Relaxed structures: K0.5Ag0.5NbO3/KTa0.5Sb0.5O3 on SrTiO3(001)

Each layer is strained to the substrate's lattice, and an alloy is one ordered cell. In a superlattice, the layers' middles were held while the interfaces relaxed.

A superlattice of the two layers (Ag6K18Nb11O72Sb7Ta6), relaxed in r2SCAN:
120
Lattice="5.524 0 0 0 5.524 0 -0.0007 0 47.998" pbc="T T T"
Nb 0.008 0.003 0.004
O 4.143 1.378 0.01
Sb 2.762 2.757 0.006
O 1.38 4.136 0.002
O 4.148 4.131 0.066
O 0.053 0.068 2.007
O 2.666 2.705 1.995
Ag 0.036 2.765 2.011
K 2.767 5.523 1.977
O 4.341 3.939 3.848
Nb 5.503 0.077 4.003
O 3.98 1.186 4.002
Nb 2.779 2.844 3.995
O 1.545 4.268 4.01
O 1.254 1.497 4.152
K 2.727 0.042 6.006
Ag 0.006 2.802 6.006
O 2.922 2.849 5.995
O 5.432 5.358 6.004
O 1.241 1.521 7.79
Nb 0 0 7.999
O 4.002 1.24 7.999
Nb 2.762 2.762 7.999
O 1.522 4.284 7.999
O 4.283 4.003 8.207
O 0.103 0.171 9.998
Ag 0.02 2.742 9.998
O 2.591 2.659 9.998
K 2.79 5.496 9.998
O 4.283 4.003 11.789
Nb 0 0 11.998
O 4.002 1.24 11.998
Nb 2.762 2.762 11.998
O 1.522 4.284 11.998
O 1.241 1.521 12.207
K 2.734 0.028 13.998
Ag 5.504 2.782 13.998
O 2.933 2.865 13.998
O 5.421 5.353 13.998
O 1.27 1.506 15.811
O 4.028 1.238 15.991
Nb 2.681 2.77 15.989
O 1.563 4.301 15.992
Nb 5.449 5.503 16.008
O 4.328 3.967 16.199
O 0.087 0.147 17.997
O 2.627 2.682 18.002
Ag 5.494 2.694 18.001
K 2.781 5.487 17.995
O 4.27 4.028 19.861
O 3.984 1.256 19.988
Nb 2.744 2.68 20.001
O 1.544 4.332 19.999
Nb 0.018 5.443 19.999
O 1.186 1.581 20.132
Ag 5.49 2.748 21.987
O 2.85 2.809 22.004
K 2.76 5.52 22.018
O 5.478 5.463 21.996
O 1.381 1.386 23.941
O 4.146 1.386 23.998
Sb 2.764 2.764 23.992
O 1.381 4.14 23.989
O 4.134 4.151 24.044
Ta 5.52 5.518 23.995
O 0.019 0.013 25.998
K 2.762 0.001 25.998
O 2.746 2.747 25.994
K 0 2.762 25.991
Sb 0.001 0 27.996
O 1.38 1.379 28.007
O 4.145 1.379 27.995
Ta 2.761 2.761 27.996
O 1.38 4.145 27.997
O 4.145 4.145 27.985
K 2.762 0 29.996
K 0 2.762 29.996
O 2.765 2.764 29.994
O 5.521 5.522 29.998
Ta 0 0 31.997
O 1.382 1.384 31.996
O 4.14 1.382 31.997
Sb 2.762 2.762 31.997
O 1.384 4.142 31.996
O 4.141 4.14 31.997
O 0 0 33.995
K 2.762 0 33.997
K 0 2.762 33.997
O 2.761 2.762 33.999
Sb 0 0 35.997
O 1.378 1.38 35.998
O 4.144 1.378 35.997
Ta 2.762 2.762 35.997
O 1.379 4.146 35.998
O 4.146 4.144 35.997
O -0.001 0 37.999
K 2.762 0 37.997
K 0 2.762 37.997
O 2.762 2.762 37.995
Ta 0 0 39.997
O 1.383 1.382 39.995
O 4.141 1.382 39.998
Sb 2.762 2.761 39.998
O 1.383 4.14 39.997
O 4.141 4.14 40
O 0.004 0.002 41.996
K 0 2.761 41.999
O 2.758 2.757 42
K 2.762 5.523 41.998
O 1.379 1.378 44.011
O 4.144 1.377 43.997
Ta 2.763 2.761 43.998
O 1.379 4.142 43.999
O 4.144 4.142 43.985
Sb -0.001 5.522 43.997
K 0.001 2.76 46.008
O 2.78 2.776 46.002
K 2.763 5.521 46
O 5.504 5.506 45.995
O 1.389 1.369 47.948
